Relaxed structures: P63/mmc Zr2N2S(0001) on F-43m InSb(111)A

7 cells of Zr2N2S(0001) on 4 of InSb(111)A, with [1-540] along [10-1]; the film is strained by −3.4% and −3.4% in the plane and +2.7% along its normal. The learned potential PET-MAD placed the film on the substrate, for up to three pairs of terminations. DFT then relaxed up to 6 Å on each side of the interface, with the rest of the substrate held and the rest of the film rigid, and the same atoms of each slab alone.

The interface (24 In, 56 N, 28 S, 24 Sb and 56 Zr atoms), relaxed in r2SCAN+rVV10:
188
Lattice="9.2313 0 0 -4.6157 7.9946 0 0 0 64" pbc="T T F"
In 9.188 0.015 7.415
Sb -2.288 3.994 9.948
Sb 0.003 7.962 9.95
Sb 2.289 3.996 9.953
Sb 4.62 7.984 10.353
In 2.422 1.385 11.011
In 6.815 1.385 11.01
In 4.617 5.19 11.008
In -0.002 5.319 10.996
Sb 2.308 1.332 13.863
Sb 6.923 1.332 13.863
Sb 0 5.33 13.863
Sb 4.616 5.33 13.863
In 0 2.665 14.806
In 4.616 2.665 14.806
In -2.308 6.662 14.806
In 2.308 6.662 14.806
Sb 0 2.665 17.632
Sb 4.616 2.665 17.632
Sb -2.308 6.662 17.632
Sb 2.308 6.662 17.632
In 0 0 18.574
In 4.616 0 18.574
In -2.308 3.997 18.574
In 2.308 3.997 18.574
Sb 0 0 21.401
Sb 4.616 0 21.401
Sb -2.308 3.997 21.401
Sb 2.308 3.997 21.401
In 2.308 1.332 22.343
In 6.923 1.332 22.343
In 0 5.33 22.343
In 4.616 5.33 22.343
Sb 2.344 1.287 25.15
Sb 6.962 1.4 25.155
Sb -0.005 5.346 25.162
Sb 4.552 5.327 25.153
In 0.088 2.687 26.116
In 4.62 2.664 26.135
In -2.348 6.606 26.12
In 2.27 6.732 26.107
Sb 0.25 2.326 28.936
Sb -2.781 6.702 28.93
Sb 2.539 7.062 28.917
Sb 4.625 2.651 28.988
In -1.986 3.97 29.332
In -0.207 7.726 29.34
In 2.237 4.322 29.36
N -1.366 3.854 31.804
N 2.032 4.888 31.799
N -0.568 7.304 31.798
N 7.293 0.43 31.957
N 1.383 1.523 31.959
N 4.652 2.686 32.04
N 5.279 6.094 31.963
Zr 0.667 3.413 32.397
Zr -1.958 5.767 32.408
Zr 1.394 6.865 32.396
Zr 0.036 0.019 32.494
Zr 3.339 1.172 32.547
Zr 6.618 2.302 32.548
Zr 3.998 4.576 32.554
S 0.037 5.348 34.292
S 5.317 0.75 34.39
S -0.615 1.941 34.362
S 2.646 3.073 34.392
S 5.992 4.224 34.395
S 3.311 6.488 34.365
S -2.588 7.617 34.365
Zr 0.037 0.018 36.308
Zr 3.336 1.158 36.309
Zr 6.632 2.305 36.309
Zr 0.699 3.444 36.301
Zr 3.99 4.585 36.309
Zr -1.942 5.726 36.301
Zr 1.355 6.872 36.301
N 7.292 0.399 36.784
N 1.353 1.539 36.785
N 4.651 2.683 36.787
N -1.278 3.828 36.783
N 2.009 4.97 36.783
N 5.309 6.112 36.785
N -0.624 7.246 36.783
N 0.037 0.019 38.547
N 3.334 1.161 38.547
N 6.631 2.303 38.547
N 0.696 3.445 38.547
N 3.993 4.587 38.547
N -1.941 5.729 38.547
N 1.356 6.871 38.547
Zr 7.291 0.399 39.042
Zr 1.356 1.541 39.042
Zr 4.653 2.683 39.042
Zr -1.281 3.825 39.042
Zr 2.016 4.967 39.042
Zr 5.313 6.109 39.042
Zr -0.622 7.251 39.042
S 5.312 0.779 40.967
S -0.622 1.921 40.967
S 2.675 3.063 40.967
S 5.971 4.205 40.967
S 0.037 5.347 40.967
S 3.334 6.489 40.967
S -2.6 7.631 40.967
Zr 7.29 0.397 42.892
Zr 1.356 1.539 42.892
Zr 4.653 2.681 42.892
Zr -1.282 3.824 42.892
Zr 2.015 4.966 42.892
Zr 5.312 6.108 42.892
Zr -0.622 7.25 42.892
N 0.036 0.017 43.387
N 3.333 1.159 43.387
N 6.63 2.301 43.387
N 0.695 3.443 43.387
N 3.992 4.586 43.387
N -1.942 5.728 43.387
N 1.355 6.87 43.387
N 7.29 0.398 45.141
N 1.356 1.54 45.141
N 4.653 2.682 45.141
N -1.282 3.824 45.141
N 2.015 4.966 45.141
N 5.312 6.108 45.141
N -0.622 7.25 45.141
Zr 0.037 0.018 45.636
Zr 3.334 1.16 45.636
Zr 6.631 2.302 45.636
Zr 0.696 3.444 45.636
Zr 3.993 4.586 45.636
Zr -1.941 5.728 45.636
Zr 1.356 6.87 45.636
S 5.314 0.779 47.561
S -0.62 1.921 47.561
S 2.676 3.063 47.561
S 5.973 4.205 47.561
S 0.039 5.347 47.561
S 3.336 6.489 47.561
S -2.598 7.631 47.561
Zr 0.037 0.018 49.486
Zr 3.334 1.16 49.486
Zr 6.631 2.302 49.486
Zr 0.697 3.444 49.486
Zr 3.994 4.586 49.486
Zr -1.941 5.729 49.486
Zr 1.356 6.871 49.486
N 7.291 0.399 49.981
N 1.357 1.541 49.981
N 4.653 2.683 49.981
N -1.281 3.825 49.981
N 2.016 4.967 49.981
N 5.313 6.109 49.981
N -0.622 7.251 49.981
N 0.037 0.019 51.734
N 3.334 1.161 51.734
N 6.631 2.303 51.734
N 0.696 3.445 51.734
N 3.993 4.587 51.734
N -1.941 5.729 51.734
N 1.356 6.871 51.734
Zr 7.289 0.399 52.223
Zr 1.354 1.541 52.223
Zr 4.651 2.683 52.223
Zr -1.283 3.825 52.223
Zr 2.014 4.967 52.223
Zr 5.311 6.109 52.223
Zr -0.624 7.251 52.223
S 5.311 0.78 54.134
S -0.624 1.922 54.134
S 2.673 3.064 54.134
S 5.97 4.206 54.134
S 0.036 5.348 54.134
S 3.333 6.49 54.134
S -2.602 7.632 54.134
Zr 7.289 0.401 56.032
Zr 1.355 1.543 56.032
Zr 4.652 2.685 56.032
Zr -1.283 3.827 56.032
Zr 2.014 4.97 56.032
Zr 5.311 6.112 56.032
Zr -0.624 7.254 56.032
N 0.035 0.022 56.633
N 3.331 1.164 56.633
N 6.628 2.307 56.633
N 0.694 3.449 56.633
N 3.991 4.591 56.633
N -1.944 5.733 56.633
N 1.353 6.875 56.633

The strained slab of P63/mmc Zr2N2S(0001) alone (56 N, 28 S and 56 Zr atoms), relaxed in r2SCAN+rVV10:
140
Lattice="9.2313 0 0 -4.6157 7.9946 0 0 0 38.4" pbc="T T F"
N 7.296 0.399 6.832
N 1.361 1.541 6.832
N 4.658 2.683 6.832
N -1.276 3.825 6.832
N 2.021 4.967 6.832
N 5.318 6.109 6.832
N -0.617 7.251 6.832
Zr 0.042 0.018 7.411
Zr 3.339 1.161 7.411
Zr 6.636 2.303 7.411
Zr 0.702 3.445 7.411
Zr 3.999 4.587 7.411
Zr -1.936 5.729 7.411
Zr 1.361 6.871 7.411
S 5.318 0.779 9.311
S -0.617 1.921 9.311
S 2.68 3.063 9.311
S 5.977 4.205 9.311
S 0.043 5.347 9.311
S 3.34 6.489 9.311
S -2.595 7.632 9.311
Zr 0.042 0.017 11.228
Zr 3.339 1.159 11.228
Zr 6.636 2.301 11.228
Zr 0.702 3.443 11.228
Zr 3.999 4.585 11.228
Zr -1.936 5.728 11.228
Zr 1.361 6.87 11.228
N 7.296 0.398 11.722
N 1.361 1.54 11.722
N 4.658 2.682 11.722
N -1.276 3.824 11.722
N 2.021 4.966 11.722
N 5.318 6.108 11.722
N -0.617 7.25 11.722
N 0.043 0.018 13.477
N 3.339 1.16 13.477
N 6.636 2.302 13.477
N 0.702 3.444 13.477
N 3.999 4.586 13.477
N -1.936 5.728 13.477
N 1.361 6.87 13.477
Zr 7.296 0.398 13.973
Zr 1.362 1.54 13.973
Zr 4.659 2.682 13.973
Zr -1.276 3.824 13.973
Zr 2.021 4.966 13.973
Zr 5.318 6.108 13.973
Zr -0.616 7.25 13.973
S 5.318 0.778 15.898
S -0.617 1.92 15.898
S 2.68 3.062 15.898
S 5.977 4.204 15.898
S 0.043 5.346 15.898
S 3.34 6.488 15.898
S -2.595 7.63 15.898
Zr 7.296 0.396 17.822
Zr 1.361 1.538 17.822
Zr 4.658 2.68 17.822
Zr -1.276 3.822 17.822
Zr 2.021 4.965 17.822
Zr 5.317 6.107 17.822
Zr -0.617 7.249 17.822
N 0.042 0.016 18.317
N 3.339 1.158 18.317
N 6.635 2.3 18.317
N 0.701 3.442 18.317
N 3.998 4.585 18.317
N -1.937 5.727 18.317
N 1.36 6.869 18.317
N 7.296 0.397 20.071
N 1.362 1.539 20.071
N 4.658 2.681 20.071
N -1.276 3.823 20.071
N 2.021 4.965 20.071
N 5.318 6.107 20.071
N -0.617 7.249 20.071
Zr 0.042 0.017 20.566
Zr 3.339 1.159 20.566
Zr 6.636 2.301 20.566
Zr 0.702 3.443 20.566
Zr 3.999 4.585 20.566
Zr -1.936 5.727 20.566
Zr 1.361 6.869 20.566
S 5.319 0.778 22.491
S -0.615 1.92 22.491
S 2.682 3.062 22.491
S 5.979 4.204 22.491
S 0.045 5.346 22.491
S 3.341 6.488 22.491
S -2.593 7.63 22.491
Zr 0.043 0.017 24.416
Zr 3.34 1.159 24.416
Zr 6.637 2.301 24.416
Zr 0.702 3.443 24.416
Zr 3.999 4.585 24.416
Zr -1.935 5.728 24.416
Zr 1.362 6.87 24.416
N 7.296 0.398 24.911
N 1.362 1.54 24.911
N 4.659 2.682 24.911
N -1.276 3.824 24.911
N 2.021 4.966 24.911
N 5.318 6.108 24.911
N -0.616 7.25 24.911
N 0.043 0.018 26.664
N 3.339 1.16 26.664
N 6.636 2.302 26.664
N 0.702 3.444 26.664
N 3.999 4.586 26.664
N -1.936 5.728 26.664
N 1.361 6.87 26.664
Zr 7.294 0.398 27.153
Zr 1.36 1.54 27.153
Zr 4.657 2.682 27.153
Zr -1.278 3.824 27.153
Zr 2.019 4.966 27.153
Zr 5.316 6.108 27.153
Zr -0.618 7.25 27.153
S 5.316 0.779 29.064
S -0.618 1.921 29.064
S 2.679 3.063 29.064
S 5.976 4.205 29.064
S 0.041 5.347 29.064
S 3.338 6.489 29.064
S -2.596 7.631 29.064
Zr 7.295 0.4 30.962
Zr 1.36 1.542 30.962
Zr 4.657 2.684 30.962
Zr -1.277 3.826 30.962
Zr 2.019 4.968 30.962
Zr 5.316 6.11 30.962
Zr -0.618 7.253 30.962
N 0.04 0.021 31.563
N 3.337 1.163 31.563
N 6.634 2.305 31.563
N 0.699 3.447 31.563
N 3.996 4.59 31.563
N -1.938 5.732 31.563
N 1.359 6.874 31.563

The interface (24 In, 56 N, 28 S, 24 Sb and 56 Zr atoms), relaxed in r2SCAN+rVV10:
188
Lattice="9.2313 0 0 -4.6157 7.9946 0 0 0 61.44" pbc="T T F"
Sb 4.703 0.044 6.58
Sb 9.156 0.042 6.584
Sb 6.927 3.902 6.582
In 2.316 0.722 7.872
In 6.93 1.331 7.878
In -0.515 5.628 7.867
In 5.147 5.63 7.874
Sb 2.31 1.347 10.628
Sb 0.013 5.321 10.628
Sb 4.603 5.32 10.629
Sb 6.924 1.331 10.692
In 0 2.665 11.586
In 4.616 2.665 11.586
In -2.308 6.662 11.586
In 2.308 6.662 11.586
Sb 0 2.665 14.412
Sb 4.616 2.665 14.412
Sb -2.308 6.662 14.412
Sb 2.308 6.662 14.412
In 0 0 15.355
In 4.616 0 15.355
In -2.308 3.997 15.355
In 2.308 3.997 15.355
Sb 0 0 18.181
Sb 4.616 0 18.181
Sb -2.308 3.997 18.181
Sb 2.308 3.997 18.181
In 2.308 1.332 19.123
In 6.923 1.332 19.123
In 0 5.33 19.123
In 4.616 5.33 19.123
Sb 2.308 1.332 21.95
Sb 6.923 1.332 21.95
Sb 0 5.33 21.95
Sb 4.616 5.33 21.95
In 4.593 2.642 22.621
In -0.011 2.696 22.991
In -2.295 6.643 22.997
In 2.313 6.673 22.978
Sb 5.427 3.322 25.14
Sb 0.183 2.96 25.914
Sb -1.795 6.769 25.886
Sb 2.508 6.907 25.883
In 0.405 0.17 26.132
In 2.823 4.072 26.14
In 4.872 0.729 26.242
In -1.949 4.34 27.637
Sb 4.649 2.989 28.168
N -1.361 4.352 30.067
N 5.239 6.635 30.143
N 7.227 0.914 30.16
N 1.254 2.06 30.155
N 1.923 5.5 30.152
N -0.709 7.762 30.165
N 4.547 3.215 30.345
Zr 1.931 0.173 30.764
Zr 5.249 1.24 30.785
Zr -0.708 2.423 30.772
Zr 2.508 3.607 30.803
Zr 5.902 4.789 30.811
Zr -0.038 5.885 30.759
Zr 3.255 7.011 30.751
S -0.046 0.544 32.636
S 6.564 2.831 32.646
S 0.599 3.978 32.628
S -2.023 6.25 32.627
S 1.273 7.395 32.629
S 3.238 1.675 32.653
S 3.902 5.133 32.651
Zr 1.93 0.177 34.604
Zr 5.225 1.313 34.605
Zr -0.714 2.452 34.607
Zr 2.591 3.596 34.607
Zr 5.886 4.738 34.609
Zr -0.049 5.881 34.613
Zr 3.253 7.021 34.604
N 7.207 0.925 35.066
N 1.272 2.075 35.067
N 4.572 3.213 35.067
N -1.361 4.356 35.066
N 1.933 5.497 35.064
N 5.236 6.641 35.066
N -0.703 7.779 35.065
N 1.931 0.169 36.835
N 5.227 1.311 36.835
N -0.707 2.453 36.835
N 2.59 3.595 36.835
N 5.887 4.737 36.835
N -0.048 5.879 36.835
N 3.249 7.021 36.835
Zr 7.206 0.93 37.33
Zr 1.272 2.072 37.33
Zr 4.569 3.215 37.33
Zr -1.366 4.357 37.33
Zr 1.931 5.499 37.33
Zr 5.228 6.641 37.33
Zr -0.706 7.783 37.33
S -0.047 0.549 39.255
S 3.25 1.691 39.255
S 6.547 2.833 39.255
S 0.613 3.975 39.255
S 3.91 5.117 39.255
S -2.025 6.26 39.255
S 1.272 7.402 39.255
Zr 7.207 0.929 41.18
Zr 1.273 2.071 41.18
Zr 4.57 3.213 41.18
Zr -1.365 4.355 41.18
Zr 1.932 5.497 41.18
Zr 5.229 6.64 41.18
Zr -0.705 7.782 41.18
N 1.931 0.167 41.675
N 5.228 1.31 41.675
N -0.706 2.451 41.675
N 2.591 3.594 41.675
N 5.887 4.736 41.675
N -0.047 5.878 41.675
N 3.25 7.02 41.675
N 7.207 0.93 43.428
N 1.273 2.072 43.428
N 4.57 3.214 43.428
N -1.365 4.356 43.428
N 1.932 5.498 43.428
N 5.229 6.64 43.428
N -0.705 7.782 43.428
Zr 1.931 0.168 43.924
Zr 5.228 1.31 43.924
Zr -0.706 2.452 43.924
Zr 2.591 3.595 43.924
Zr 5.888 4.737 43.924
Zr -0.047 5.879 43.924
Zr 3.25 7.021 43.924
S -0.046 0.551 45.849
S 3.251 1.693 45.849
S 6.548 2.835 45.849
S 0.614 3.977 45.849
S 3.91 5.119 45.849
S -2.024 6.261 45.849
S 1.273 7.403 45.849
Zr 1.931 0.169 47.774
Zr 5.228 1.311 47.774
Zr -0.706 2.453 47.774
Zr 2.591 3.595 47.774
Zr 5.887 4.737 47.774
Zr -0.047 5.879 47.774
Zr 3.25 7.021 47.774
N 7.206 0.931 48.269
N 1.272 2.073 48.269
N 4.569 3.215 48.269
N -1.366 4.357 48.269
N 1.931 5.499 48.269
N 5.228 6.641 48.269
N -0.706 7.783 48.269
N 1.931 0.169 50.022
N 5.227 1.311 50.022
N -0.707 2.453 50.022
N 2.59 3.595 50.022
N 5.887 4.737 50.022
N -0.048 5.879 50.022
N 3.249 7.021 50.022
Zr 7.205 0.929 50.511
Zr 1.271 2.071 50.511
Zr 4.568 3.213 50.511
Zr -1.367 4.355 50.511
Zr 1.93 5.497 50.511
Zr 5.227 6.639 50.511
Zr -0.707 7.781 50.511
S -0.048 0.548 52.422
S 3.249 1.69 52.422
S 6.546 2.832 52.422
S 0.611 3.974 52.422
S 3.908 5.117 52.422
S -2.026 6.259 52.422
S 1.271 7.401 52.422
Zr 7.203 0.93 54.32
Zr 1.269 2.072 54.32
Zr 4.566 3.214 54.32
Zr -1.369 4.356 54.32
Zr 1.928 5.498 54.32
Zr 5.225 6.641 54.32
Zr -0.709 7.783 54.32
N 1.926 0.169 54.921
N 5.223 1.311 54.921
N -0.712 2.453 54.921
N 2.585 3.595 54.921
N 5.882 4.737 54.921
N -0.052 5.879 54.921
N 3.245 7.021 54.921
